Relaxed point defects in LuYO4 (Cm)

Each is one defect in a periodic cell, named by the atoms that it adds and removes. Nearby atoms may have rearranged, and its site needn't be the most stable one. Unless it was free, the lattice is the bulk crystal's, which may come from another functional.

One interstitial O atom (Lu11O45Y11, charge -2), relaxed in r2SCAN:
67
Lattice="-0.6314 -7.2992 6.0705 -7.4013 0 6.0824 -2.7535 -9.1239 -6.0645" pbc="T T T"
O -2.738 -9.17 -3.825
Y -3.979 -10.966 -3.306
Y -3.998 -7.385 -3.251
O -4.687 -9.196 -1.878
O -1.306 -3.645 -1.858
O -2.67 -10.956 -1.393
O -6.066 -9.172 -1.346
O -2.656 -7.339 -1.29
Lu -6.812 -10.96 0.012
Lu -6.729 -7.366 -0.009
Lu -3.408 -5.489 -0.025
Lu -3.315 -12.677 0.086
Lu -3.295 -9.235 0.095
O -4.727 -10.95 0.423
O -4.604 -14.625 0.479
O -8.007 -9.141 0.488
O -4.595 -7.31 0.465
O -1.23 -5.437 0.475
O -4.616 -3.652 0.466
O -1.237 -1.835 0.459
O -2.319 -10.95 1.39
O -3.364 -5.464 2.237
O -3.386 -1.802 2.219
O -6.786 -14.623 2.266
O -3.489 -12.961 2.314
O -6.757 -10.947 2.263
O -3.469 -8.938 2.329
O -6.799 -7.279 2.252
O -6.64 -3.652 2.306
Y -4.471 -10.948 2.695
Y -8.078 -5.369 2.687
Y -7.948 -12.77 2.82
Y -7.957 -9.109 2.808
Y -4.659 -7.23 2.786
Y -1.204 -5.488 2.786
Y -4.55 -3.641 2.774
O -8.733 -14.627 4.13
O -5.345 -12.77 4.104
O -8.698 -10.946 4.142
O -5.343 -9.123 4.102
O -8.726 -7.253 4.126
O -1.944 -7.321 4.129
O -5.333 -1.822 4.136
O -5.31 -5.423 4.177
O -1.939 -3.645 4.156
O -6.689 -5.415 4.708
O -6.689 -1.838 4.735
O -10.069 -14.588 4.781
O -6.666 -12.778 4.792
O -3.311 -10.955 4.763
O -6.665 -9.124 4.791
O -3.288 -7.283 4.762
O -3.29 -3.663 4.764
Lu -4.046 -9.132 6.03
Lu -7.381 -7.225 6.04
Lu -0.639 -7.296 6.054
Lu -3.981 -5.471 6.082
Lu -7.39 -3.643 6.085
Lu -7.512 -10.949 6.153
O -8.54 -12.937 6.464
O -8.521 -8.961 6.481
O -5.227 -7.28 6.529
O -5.233 -3.67 6.571
O -7.411 -7.294 8.318
O -7.38 -3.648 8.336
Y -8.689 -9.22 8.767
Y -5.27 -7.308 8.831

One interstitial O atom (Lu11O45Y11, charge -4), loosely relaxed in r2SCAN:
67
Lattice="-0.6314 -7.2992 6.0705 -7.4013 0 6.0824 -2.7535 -9.1239 -6.0645" pbc="T T T"
O -2.726 -9.183 -3.796
Y -3.965 -11.054 -3.223
Y -3.992 -7.401 -3.247
O -4.206 -12.775 -2
O -1.342 -3.644 -1.863
O -4.68 -9.197 -1.848
O -2.593 -10.802 -1.346
O -6.069 -9.187 -1.336
O -2.671 -7.336 -1.267
Lu -3.362 -12.687 -0.023
Lu -6.826 -11.046 -0.013
Lu -6.753 -7.392 0.003
Lu -3.431 -5.471 0.018
Lu -0.023 -0.031 0.031
Lu -3.297 -9.223 0.123
O -4.722 -10.936 0.438
O -4.603 -14.641 0.492
O -8.01 -9.171 0.523
O -4.612 -7.317 0.485
O -1.269 -5.427 0.485
O -4.629 -3.64 0.48
O -1.272 -1.847 0.473
O -2.297 -10.936 1.415
O -6.817 -7.282 2.249
O -3.394 -1.796 2.241
O -6.767 -14.613 2.286
O -3.509 -12.957 2.316
O -6.729 -10.965 2.292
O -3.382 -5.463 2.265
O -3.467 -8.941 2.353
O -6.636 -3.649 2.351
Y -4.464 -10.963 2.697
Y -8.106 -5.362 2.671
Y -7.966 -12.773 2.842
Y -7.951 -9.127 2.807
Y -4.666 -7.235 2.792
Y -1.191 -5.4 2.873
Y -4.524 -3.635 2.927
O -8.704 -14.655 4.141
O -5.338 -12.785 4.133
O -5.354 -9.117 4.112
O -8.744 -7.264 4.134
O -5.401 -1.699 4.126
O -8.646 -10.923 4.159
O -1.96 -7.311 4.155
O -5.398 -5.547 4.163
O -6.76 -5.433 4.709
O -10.006 -14.738 4.844
O -6.657 -12.789 4.834
O -3.34 -10.944 4.781
O -6.674 -9.104 4.807
O -3.314 -7.272 4.772
O -6.733 -1.821 4.758
O -3.698 -3.648 4.886
Lu -3.999 -5.382 6.046
Lu -4.069 -9.119 6.065
Lu -7.404 -7.201 6.071
Lu -7.401 -3.645 6.088
Lu -7.512 -10.947 6.189
O -8.554 -12.937 6.446
O -8.517 -8.951 6.512
O -5.255 -7.271 6.539
O -5.322 -3.681 6.719
O -7.318 -3.643 8.221
O -7.413 -7.269 8.325
Y -8.681 -9.198 8.792
Y -5.267 -7.291 8.819

One interstitial O atom (Lu11O45Y11, charge -1, atomic moments summing to 0.9 μB), relaxed in r2SCAN:
67
Lattice="-0.6314 -7.2992 6.0705 -7.4013 0 6.0824 -2.7535 -9.1239 -6.0645" pbc="T T T"
O -2.751 -9.161 -3.822
Y -3.982 -10.969 -3.307
Y -4.007 -7.376 -3.26
O -4.709 -9.181 -1.887
O -1.297 -3.638 -1.879
O -2.681 -10.963 -1.381
O -6.072 -9.135 -1.316
O -2.659 -7.334 -1.3
Lu -6.82 -10.947 0.009
Lu -3.31 -9.21 0.029
Lu -6.753 -7.317 0.008
Lu -3.388 -5.495 -0.017
Lu -3.391 -12.71 0.064
O -4.727 -10.951 0.446
O -4.62 -14.623 0.473
O -8.005 -9.113 0.494
O -4.599 -7.329 0.468
O -1.219 -5.446 0.472
O -4.594 -3.655 0.458
O -1.23 -1.829 0.46
O -2.312 -10.945 1.374
O -3.364 -5.492 2.234
O -3.386 -1.809 2.225
O -6.793 -14.611 2.266
O -3.49 -12.945 2.316
O -6.778 -10.945 2.27
O -3.408 -9.073 2.267
O -6.785 -7.265 2.254
O -6.641 -3.654 2.284
Y -4.56 -10.989 2.732
Y -7.975 -12.771 2.813
Y -7.977 -9.103 2.8
Y -4.621 -7.284 2.769
Y -1.201 -5.484 2.785
Y -8.06 -5.397 2.751
Y -4.542 -3.656 2.778
O -5.364 -12.782 4.133
O -5.324 -9.138 4.092
O -8.723 -7.263 4.134
O -1.941 -7.331 4.109
O -5.307 -5.465 4.148
O -1.955 -3.649 4.146
O -5.331 -1.823 4.127
O -8.735 -14.603 4.154
O -8.709 -10.94 4.155
O -3.299 -10.961 4.747
O -3.283 -7.3 4.745
O -6.672 -5.43 4.716
O -6.678 -1.83 4.749
O -10.074 -14.574 4.801
O -6.688 -12.766 4.805
O -6.649 -9.117 4.766
O -3.298 -3.66 4.774
Lu -4.025 -9.132 6.037
Lu -7.368 -7.229 6.047
Lu -7.43 -10.913 6.117
Lu -0.64 -7.293 6.057
Lu -4.004 -5.475 6.077
Lu -7.391 -3.64 6.084
O -8.603 -12.813 6.529
O -8.517 -8.969 6.48
O -5.217 -7.294 6.532
O -5.238 -3.662 6.566
O -7.392 -7.286 8.324
O -7.39 -3.649 8.333
Y -8.611 -9.191 8.786
Y -5.25 -7.303 8.842

One interstitial O atom (Lu11O45Y11, charge -3, atomic moments summing to 0.9 μB), relaxed in r2SCAN:
67
Lattice="-0.6314 -7.2992 6.0705 -7.4013 0 6.0824 -2.7535 -9.1239 -6.0645" pbc="T T T"
O -2.729 -9.173 -3.802
Y -3.98 -11 -3.267
Y -3.992 -7.392 -3.242
O -4.686 -9.195 -1.857
O -1.329 -3.648 -1.853
O -2.632 -10.888 -1.368
O -6.068 -9.18 -1.331
O -2.666 -7.335 -1.27
Lu -3.36 -12.683 0.014
Lu -6.813 -10.994 0.019
Lu -6.746 -7.376 0.004
Lu -3.43 -5.481 0.01
Lu -0.018 -0.012 0.013
Lu -3.293 -9.229 0.114
O -4.717 -10.931 0.44
O -4.602 -14.64 0.494
O -8.014 -9.149 0.513
O -4.608 -7.318 0.483
O -1.258 -5.432 0.496
O -4.62 -3.646 0.493
O -1.262 -1.841 0.48
O -2.297 -10.94 1.41
O -3.4 -1.793 2.241
O -6.776 -14.619 2.285
O -3.509 -12.955 2.3
O -6.739 -10.953 2.283
O -3.468 -8.937 2.348
O -6.813 -7.277 2.258
O -3.388 -5.473 2.26
O -6.625 -3.654 2.342
Y -4.46 -10.952 2.702
Y -8.098 -5.362 2.677
Y -7.952 -12.768 2.839
Y -7.956 -9.116 2.816
Y -4.668 -7.234 2.8
Y -1.216 -5.451 2.829
Y -4.519 -3.641 2.886
O -1.689 -3.647 4.043
O -8.717 -14.642 4.144
O -5.341 -12.776 4.124
O -5.35 -9.12 4.116
O -8.74 -7.253 4.134
O -8.666 -10.93 4.161
O -1.957 -7.316 4.153
O -5.359 -5.487 4.191
O -5.373 -1.761 4.151
O -6.735 -5.426 4.717
O -10.043 -14.658 4.81
O -6.66 -12.783 4.825
O -3.33 -10.951 4.784
O -6.67 -9.114 4.81
O -3.306 -7.278 4.779
O -6.721 -1.829 4.757
O -3.537 -3.655 4.917
Lu -4.067 -9.126 6.061
Lu -7.398 -7.212 6.065
Lu -3.989 -5.439 6.087
Lu -7.406 -3.645 6.101
Lu -7.513 -10.953 6.182
O -8.562 -12.94 6.454
O -8.518 -8.959 6.499
O -5.25 -7.277 6.546
O -5.298 -3.673 6.649
O -7.415 -7.286 8.332
O -7.335 -3.649 8.303
Y -8.684 -9.213 8.787
Y -5.274 -7.302 8.838

Lu in place of one O atom (Lu12O43Y11, charge +1), loosely relaxed in r2SCAN:
66
Lattice="-0.6314 -7.2992 6.0705 -7.4013 0 6.0824 -2.7535 -9.1239 -6.0645" pbc="T T T"
O -2.715 -9.113 -3.652
Y -4.022 -11.042 -3.308
O -1.387 -3.638 -1.955
O -2.829 -7.27 -1.273
O -3.408 -10.612 -1.248
O -5.892 -9.091 -1.186
Lu -6.825 -11.016 -0.115
Lu -6.856 -7.298 -0.081
Lu -3.439 -12.691 -0.04
Lu -3.393 -5.465 0.069
Lu -4.169 -9.183 0.17
O -8.056 -9.172 0.439
O -4.603 -14.588 0.478
O -1.239 -5.468 0.526
O -4.587 -3.642 0.49
O -1.258 -1.787 0.478
O -4.738 -7.14 0.577
O -4.772 -11.135 0.691
O -6.71 -11.056 2.078
O -6.805 -7.248 2.213
O -6.746 -14.61 2.281
O -3.383 -12.797 2.258
O -3.569 -9.123 2.305
O -3.393 -5.451 2.297
O -3.411 -1.808 2.267
Y -7.584 -9.231 2.523
Y -4.611 -14.528 2.723
Y -8.001 -12.748 2.783
Y -4.64 -7.215 2.844
Y -8.01 -5.462 2.765
Y -1.222 -5.494 2.814
Y -4.64 -3.642 2.79
Y -4.613 -11.032 2.885
O -8.294 -10.977 4.025
O -8.782 -14.58 4.1
O -5.557 -9.111 4.06
O -2.007 -7.322 4.143
O -1.996 -3.72 4.104
O -5.402 -1.839 4.097
O -5.335 -12.817 4.182
O -5.393 -5.444 4.174
O -8.823 -7.178 4.263
Lu -9.29 -9.32 4.568
O -3.327 -3.702 4.737
O -6.733 -1.825 4.743
O -10.084 -14.596 4.809
O -6.672 -12.865 4.781
O -3.313 -10.932 4.843
O -3.335 -7.296 4.803
O -6.742 -5.487 4.774
O -6.776 -9.012 4.919
Lu -7.32 -11.063 6.075
Lu -4.058 -9.089 6.092
Lu -0.673 -7.297 6.08
Lu -4.037 -5.467 6.1
Lu -7.453 -3.643 6.065
Lu -7.367 -7.215 6.198
O -8.684 -12.729 6.516
O -5.308 -3.689 6.518
O -8.687 -9.139 6.567
O -5.236 -7.265 6.614
O -7.436 -10.949 8.321
O -7.438 -3.641 8.33
O -7.417 -7.332 8.38
Y -8.71 -9.135 8.837
Y -5.21 -7.289 8.964

Lu in place of one O atom (Lu12O43Y11, charge +3), loosely relaxed in r2SCAN:
66
Lattice="-0.6314 -7.2992 6.0705 -7.4013 0 6.0824 -2.7535 -9.1239 -6.0645" pbc="T T T"
O -2.646 -9.043 -3.813
Y -3.988 -7.331 -3.297
Y -3.838 -10.895 -3.197
O -4.598 -9.113 -1.907
O -1.369 -3.619 -1.856
O -5.974 -9.176 -1.378
O -2.318 -7.302 -1.177
Lu -6.695 -11.01 -0.071
Lu -6.692 -7.417 -0.059
Lu -3.274 -9.117 -0.006
Lu -3.548 -5.36 -0.005
Lu -3.474 -12.847 0.051
O -4.512 -10.929 0.429
O -7.922 -9.192 0.374
O -4.497 -7.318 0.41
O -4.661 -14.619 0.478
O -1.436 -5.125 0.595
O -1.043 -1.737 0.578
O -6.725 -11.066 2.115
O -6.721 -7.262 2.133
O -6.81 -14.712 2.197
O -3.249 -9.115 2.176
O -3.543 -5.389 2.23
O -3.308 -1.832 2.244
O -3.425 -12.817 2.327
O -6.887 -3.788 2.283
Y -7.822 -9.168 2.564
Y -4.578 -10.899 2.732
Y -4.598 -7.35 2.735
Y -7.924 -12.818 2.767
Y -4.694 -3.63 2.798
Y -8.038 -5.599 2.901
Y -1.34 -5.341 2.896
O -5.649 -9.144 3.678
O -5.383 -12.779 4.124
O -8.477 -10.834 4.13
O -5.392 -1.817 4.069
O -8.719 -14.615 4.155
O -8.399 -7.541 4.21
O -2.017 -7.288 4.169
O -5.44 -5.497 4.183
O -1.94 -3.558 4.173
O -10.07 -14.597 4.746
O -3.301 -3.691 4.731
O -6.68 -12.847 4.848
O -3.367 -10.848 4.794
O -3.36 -7.356 4.802
O -6.683 -1.786 4.778
O -9.769 -10.947 4.897
O -6.741 -5.398 4.887
Lu -6.434 -9.089 5.514
Lu -4.061 -5.502 6.039
Lu -10.712 -16.347 6.08
Lu -7.324 -3.54 6.131
Lu -7.788 -11.394 6.207
Lu -3.661 -9.109 6.16
Lu -7.804 -6.829 6.261
O -5.463 -10.73 6.428
O -5.439 -7.5 6.437
O -8.352 -9.129 6.521
O -5.204 -3.684 6.518
O -8.788 -13.078 6.643
O -7.519 -7.146 8.366
O -7.332 -3.61 8.394
Y -8.574 -9.123 8.9
Y -5.29 -7.316 8.851

Lu in place of one O atom (Lu12O43Y11, charge +5), loosely relaxed in r2SCAN:
66
Lattice="-0.6314 -7.2992 6.0705 -7.4013 0 6.0824 -2.7535 -9.1239 -6.0645" pbc="T T T"
Y -4.117 -11.198 -3.303
O -4.287 -9.153 -2.02
O -1.396 -3.593 -1.965
O -2.602 -11.217 -1.521
O -2.64 -7.044 -1.483
O -5.651 -9.131 -1.379
Lu -6.784 -11.104 -0.051
Lu -6.829 -7.194 -0.06
Lu -3.374 -12.871 0.02
Lu -3.376 -5.402 0.061
Lu -3.997 -9.109 0.407
O -4.628 -11.09 0.496
O -7.955 -9.154 0.485
O -4.689 -7.144 0.528
O -1.228 -5.467 0.454
O -4.493 -14.767 0.597
O -1.148 -1.679 0.584
O -6.8 -14.62 2.225
O -3.391 -12.794 2.244
O -6.652 -11.093 2.19
O -6.714 -7.177 2.201
O -3.426 -1.835 2.228
O -3.381 -5.386 2.272
O -3.644 -9.089 2.452
Y -7.366 -9.145 2.591
Y -8.042 -12.839 2.699
Y -1.214 -5.507 2.738
Y -4.754 -14.439 2.776
Y -7.99 -5.397 2.755
Y -4.67 -3.612 2.784
Y -4.547 -11.068 2.921
Y -4.598 -7.103 2.89
O -8.689 -10.964 3.854
O -8.686 -7.245 3.963
O -8.695 -14.66 4.085
O -2.013 -7.307 4.069
O -5.311 -1.783 4.129
O -5.369 -12.792 4.215
O -5.649 -9.103 4.165
O -5.377 -5.379 4.182
O -1.939 -3.755 4.178
Lu -9.474 -9.122 4.581
O -10.02 -14.623 4.729
O -6.735 -12.742 4.727
O -3.288 -3.734 4.748
O -6.676 -1.852 4.677
O -3.295 -7.302 4.803
O -6.724 -5.429 4.76
O -3.294 -10.885 4.868
O -6.949 -9.106 4.92
Lu -7.43 -3.626 6.041
Lu -7.335 -11.031 6.101
Lu -4.021 -9.084 6.082
Lu -7.339 -7.153 6.097
Lu -3.989 -5.494 6.065
O -8.634 -12.75 6.533
O -5.255 -10.917 6.539
O -9.052 -9.128 6.521
O -5.236 -7.276 6.525
O -5.265 -3.687 6.506
O -7.462 -10.857 8.259
O -7.438 -7.376 8.269
O -7.444 -3.708 8.262
Y -8.73 -9.119 8.837
Y -5.262 -7.323 8.811
Lu -7.991 -7.332 11.906

Lu in place of one O atom (Lu12O43Y11, charge -1), loosely relaxed in r2SCAN:
66
Lattice="-0.6314 -7.2992 6.0705 -7.4013 0 6.0824 -2.7535 -9.1239 -6.0645" pbc="T T T"
O -2.666 -9.036 -3.742
Y -3.967 -7.263 -3.197
Y -3.865 -10.921 -3.115
O -4.674 -9.1 -1.944
O -1.346 -3.668 -1.851
O -6.056 -9.185 -1.439
O -2.556 -11.095 -1.082
O -2.58 -7.022 -1.118
Lu -6.751 -10.999 -0.131
Lu -3.285 -9.128 -0.096
Lu -6.753 -7.462 -0.069
Lu -3.387 -16.329 0.005
Lu -3.51 -12.767 0.034
Lu -3.617 -5.439 -0.037
O -8.026 -9.214 0.329
O -4.647 -10.895 0.447
O -4.692 -14.605 0.537
O -4.616 -7.4 0.46
O -1.463 -5.042 0.642
O -1.08 -1.724 0.588
O -6.705 -10.993 1.974
O -6.672 -7.36 2.035
O -3.21 -9.146 2.081
O -6.823 -14.629 2.266
O -3.425 -12.77 2.327
O -3.536 -5.443 2.25
O -6.942 -3.855 2.26
O -3.317 -1.853 2.267
Y -7.861 -9.171 2.607
Y -4.588 -10.866 2.73
Y -4.581 -7.382 2.726
Y -4.73 -3.664 2.712
Y -1.306 -5.357 2.848
Y -7.842 -12.675 2.858
Y -7.989 -5.731 2.947
O -5.031 -9.112 3.956
O -5.458 -1.825 3.977
O -8.776 -14.607 4.099
O -5.525 -12.727 4.098
O -1.965 -7.271 4.13
O -7.492 -10.562 4.235
O -7.585 -7.713 4.236
O -5.496 -5.502 4.193
O -2.008 -3.624 4.162
O -10.117 -14.592 4.728
O -3.38 -3.729 4.702
O -3.348 -10.962 4.787
O -3.277 -7.27 4.828
O -6.719 -1.799 4.758
O -6.737 -12.929 4.94
O -6.769 -5.321 4.945
Lu -6.473 -9.1 5.371
Lu -8.028 -11.341 6.108
Lu -3.735 -9.142 6.097
Lu -8.101 -6.892 6.089
Lu -4.105 -5.516 6.084
Lu -7.345 -3.533 6.175
O -5.422 -10.731 6.51
O -5.293 -7.484 6.491
O -8.439 -9.12 6.558
O -5.216 -3.666 6.551
O -8.844 -13.173 6.675
O -7.554 -7.166 8.274
O -7.276 -3.544 8.432
Y -5.33 -7.297 8.757
Y -8.574 -9.164 8.855

Lu in place of one O atom (Lu12O43Y11, charge -3), loosely relaxed in r2SCAN:
66
Lattice="-0.6314 -7.2992 6.0705 -7.4013 0 6.0824 -2.7535 -9.1239 -6.0645" pbc="T T T"
O -2.61 -9.045 -3.748
Y -3.936 -7.213 -3.227
Y -3.79 -10.913 -3.1
O -4.66 -9.086 -1.961
O -1.347 -3.629 -1.819
O -6.047 -9.167 -1.452
O -2.678 -6.979 -1.17
O -2.617 -11.111 -1.085
Lu -3.976 -5.433 -0.256
Lu -6.769 -10.994 -0.13
Lu -3.316 -9.165 -0.088
Lu -3.544 -12.796 0.008
Lu -6.758 -7.416 -0.045
O -8.022 -9.224 0.34
O -4.676 -10.908 0.435
O -4.696 -14.626 0.497
O -4.613 -7.512 0.472
O -1.424 -4.976 0.643
O -1.025 -1.718 0.604
O -6.731 -10.96 1.969
O -3.186 -9.152 2.11
O -6.67 -7.327 2.064
O -6.82 -14.694 2.227
O -3.299 -12.729 2.248
O -3.561 -5.45 2.198
O -6.934 -3.844 2.279
O -3.265 -1.842 2.307
Y -7.81 -9.175 2.623
Y -4.58 -10.935 2.711
Y -4.572 -7.395 2.7
Y -4.697 -3.673 2.695
Y -1.294 -5.345 2.787
Y -7.988 -5.734 2.952
Y -7.602 -12.649 3.063
O -5.432 -12.73 3.639
O -5.224 -9.13 3.835
O -5.445 -1.826 3.965
O -8.724 -14.618 4.1
O -1.952 -7.266 4.125
O -2.007 -3.64 4.11
O -5.503 -5.515 4.191
O -7.555 -10.604 4.294
O -7.643 -7.7 4.264
O -10.096 -14.626 4.668
O -3.368 -3.734 4.688
O -3.373 -10.909 4.779
O -3.284 -7.325 4.791
O -6.698 -1.803 4.763
O -6.765 -5.332 4.978
Lu -6.508 -9.104 5.411
O -6.734 -12.788 5.61
Lu -10.751 -16.324 6.101
Lu -8.254 -6.876 6.064
Lu -4.116 -5.535 6.078
Lu -8.138 -11.393 6.19
Lu -3.692 -9.152 6.156
Lu -7.284 -3.541 6.233
O -5.351 -10.596 6.548
O -5.233 -7.521 6.475
O -5.15 -3.677 6.523
O -8.483 -9.095 6.559
O -8.976 -13.269 6.693
O -7.547 -7.167 8.237
O -7.213 -3.539 8.467
Y -5.31 -7.301 8.742
Y -8.558 -9.155 8.862

Lu in place of one O atom (Lu12O43Y11, charge +2, atomic moments summing to 0.9 μB), loosely relaxed in r2SCAN:
66
Lattice="-0.6314 -7.2992 6.0705 -7.4013 0 6.0824 -2.7535 -9.1239 -6.0645" pbc="T T T"
O -2.63 -9.029 -3.793
Y -3.971 -7.316 -3.262
Y -3.849 -10.89 -3.195
O -4.611 -9.114 -1.916
O -1.383 -3.629 -1.85
O -5.995 -9.189 -1.409
O -2.521 -7.127 -0.971
Lu -6.683 -11.015 -0.084
Lu -6.726 -7.422 -0.099
Lu -3.251 -9.073 -0.039
Lu -3.58 -5.378 -0.02
Lu -3.447 -12.84 0.056
O -4.501 -10.934 0.411
O -7.937 -9.208 0.352
O -4.585 -7.336 0.437
O -4.658 -14.608 0.489
O -1.48 -5.023 0.638
O -1.068 -1.716 0.586
O -6.696 -11.071 2.099
O -3.233 -9.103 2.144
O -6.68 -7.297 2.056
O -6.803 -14.712 2.21
O -3.559 -5.409 2.243
O -3.384 -12.839 2.326
O -6.901 -3.834 2.324
O -3.319 -1.855 2.255
Y -7.795 -9.19 2.561
Y -4.538 -10.913 2.71
Y -4.591 -7.373 2.729
Y -7.908 -12.81 2.768
Y -4.712 -3.647 2.791
Y -7.997 -5.695 2.946
Y -1.342 -5.341 2.891
O -5.544 -9.197 3.673
O -8.74 -14.626 4.109
O -5.405 -12.764 4.097
O -8.473 -10.848 4.134
O -5.41 -1.817 4.054
O -7.854 -7.685 4.233
O -2.012 -7.288 4.163
O -5.49 -5.515 4.211
O -1.941 -3.564 4.179
O -10.074 -14.6 4.743
O -3.309 -3.703 4.723
O -6.691 -12.842 4.838
O -3.388 -10.863 4.783
O -3.35 -7.359 4.81
O -6.696 -1.78 4.775
O -9.778 -10.937 4.876
O -6.77 -5.339 4.945
Lu -6.47 -8.96 5.435
Lu -10.727 -16.343 6.085
Lu -4.067 -5.516 6.05
Lu -7.751 -11.356 6.231
Lu -3.704 -9.138 6.16
Lu -7.997 -6.801 6.207
Lu -7.331 -3.518 6.154
O -5.521 -10.697 6.437
O -5.373 -7.494 6.449
O -8.365 -9.171 6.547
O -5.197 -3.677 6.523
O -8.764 -13.07 6.636
O -7.551 -7.15 8.318
O -7.319 -3.585 8.413
Y -5.316 -7.322 8.804
Y -8.574 -9.14 8.891

Lu in place of one O atom (Lu12O43Y11, charge -2, atomic moments summing to 0.9 μB), loosely relaxed in r2SCAN:
66
Lattice="-0.6314 -7.2992 6.0705 -7.4013 0 6.0824 -2.7535 -9.1239 -6.0645" pbc="T T T"
O -2.655 -9.054 -3.751
Y -3.952 -7.256 -3.224
Y -3.839 -10.924 -3.117
O -4.672 -9.102 -1.952
O -1.338 -3.655 -1.836
O -6.056 -9.186 -1.447
O -2.568 -11.105 -1.082
O -2.645 -7.014 -1.131
Lu -3.865 -5.457 -0.182
Lu -6.763 -10.998 -0.127
Lu -3.301 -9.153 -0.093
Lu -6.773 -7.462 -0.057
Lu -3.387 -16.333 0.001
Lu -3.518 -12.78 0.02
O -8.045 -9.227 0.336
O -4.659 -10.911 0.438
O -4.696 -14.61 0.513
O -4.634 -7.476 0.467
O -1.451 -5.001 0.647
O -1.057 -1.733 0.589
O -6.706 -10.945 1.978
O -3.195 -9.139 2.09
O -6.67 -7.358 2.053
O -3.57 -5.452 2.201
O -6.816 -14.66 2.259
O -3.352 -12.768 2.275
O -6.928 -3.847 2.269
O -3.297 -1.858 2.276
Y -7.867 -9.168 2.614
Y -4.567 -10.882 2.723
Y -4.573 -7.387 2.72
Y -4.707 -3.663 2.697
Y -1.303 -5.35 2.813
Y -7.692 -12.654 2.99
Y -7.971 -5.718 2.958
O -5.382 -12.702 3.777
O -5.062 -9.112 3.962
O -5.455 -1.825 3.971
O -8.753 -14.625 4.095
O -1.957 -7.264 4.114
O -2.009 -3.632 4.137
O -7.631 -7.692 4.246
O -5.506 -5.509 4.197
O -7.518 -10.556 4.26
O -10.106 -14.601 4.706
O -3.376 -3.732 4.694
O -3.35 -10.964 4.784
O -3.267 -7.281 4.816
O -6.713 -1.81 4.76
O -6.76 -5.331 4.989
O -6.798 -12.869 5.28
Lu -6.496 -9.071 5.39
Lu -8.064 -11.353 6.144
Lu -3.717 -9.164 6.1
Lu -8.202 -6.878 6.081
Lu -4.115 -5.522 6.089
Lu -7.305 -3.54 6.223
O -5.418 -10.663 6.519
O -5.249 -7.499 6.486
O -8.463 -9.101 6.559
O -5.167 -3.664 6.562
O -8.898 -13.194 6.727
O -7.553 -7.163 8.252
O -7.223 -3.535 8.466
Y -5.319 -7.304 8.743
Y -8.56 -9.158 8.852

Y in place of one O atom (Lu11O43Y12, charge +1), loosely relaxed in r2SCAN:
66
Lattice="-0.6314 -7.2992 6.0705 -7.4013 0 6.0824 -2.7535 -9.1239 -6.0645" pbc="T T T"
O -2.614 -9.018 -3.766
Y -3.824 -10.899 -3.176
Y -3.931 -7.295 -3.201
O -4.634 -9.125 -1.932
O -1.392 -3.61 -1.841
O -6.012 -9.197 -1.412
O -2.652 -7.02 -1.057
Lu -6.695 -11.012 -0.083
Lu -3.307 -9.022 -0.056
Lu -6.756 -7.415 -0.102
Lu -3.446 -12.835 0.042
Lu -3.665 -5.408 -0.027
O -4.51 -10.925 0.39
O -7.942 -9.215 0.362
O -4.629 -14.612 0.503
O -4.668 -7.37 0.48
O -1.541 -4.979 0.634
O -1.019 -1.721 0.611
O -6.74 -7.273 2.017
O -6.698 -11.064 2.091
O -3.239 -9.085 2.135
O -6.767 -14.688 2.24
O -3.374 -12.819 2.301
O -3.569 -5.451 2.273
O -6.905 -3.83 2.335
O -3.283 -1.904 2.287
Y -7.771 -9.167 2.604
Y -4.53 -10.902 2.695
Y -4.648 -7.386 2.723
Y -7.888 -12.808 2.768
Y -4.705 -3.672 2.802
Y -1.325 -5.369 2.856
Y -7.987 -5.71 2.959
O -5.524 -9.229 3.684
O -5.4 -1.82 4.042
O -8.738 -14.637 4.08
O -5.45 -12.719 4.072
O -8.505 -10.86 4.124
O -1.959 -7.298 4.152
O -5.514 -5.546 4.241
O -1.932 -3.599 4.167
O -7.696 -7.706 4.255
O -10.067 -14.612 4.727
O -3.295 -3.712 4.732
O -3.411 -10.871 4.765
O -3.298 -7.389 4.795
O -6.686 -1.796 4.769
O -6.707 -12.812 4.858
O -9.807 -10.926 4.871
O -6.792 -5.359 4.984
Y -6.406 -8.859 5.483
Lu -10.714 -16.341 6.099
Lu -8.22 -6.833 6.094
Lu -4.028 -5.537 6.068
Lu -7.758 -11.306 6.233
Lu -3.644 -9.18 6.189
Lu -7.325 -3.546 6.163
O -5.518 -10.712 6.492
O -8.426 -9.161 6.536
O -5.137 -7.488 6.51
O -5.182 -3.692 6.522
O -8.771 -13.028 6.604
O -7.527 -7.166 8.216
O -7.305 -3.605 8.415
Y -5.282 -7.32 8.787
Y -8.578 -9.131 8.879
